Relaxed crystal structures

Cu4O3 (I41/amd), relaxed in PBEsol:
{"group": "I4_1/amd", "origin": 2, "cell": {"a": 5.8, "c": 9.755}, "sites": [["Cu", "8c", 0, 0, 0], ["Cu", "8d", 0, 0, 0.5], ["O", "4a", 0, 0.75, 0.125], ["O", "8e", 0, 0.25, 0.1372]]}

Co4GeO8 (F-43m), no spin, relaxed in r2SCAN:
{"group": "F-43m", "cell": {"a": 7.957}, "sites": [["Ge", "4a", 0, 0, 0], ["Co", "16e", 0.3798, 0.3798, 0.3798], ["O", "16e", 0.1303, 0.1303, 0.1303], ["O", "16e", 0.6101, 0.6101, 0.6101]]}
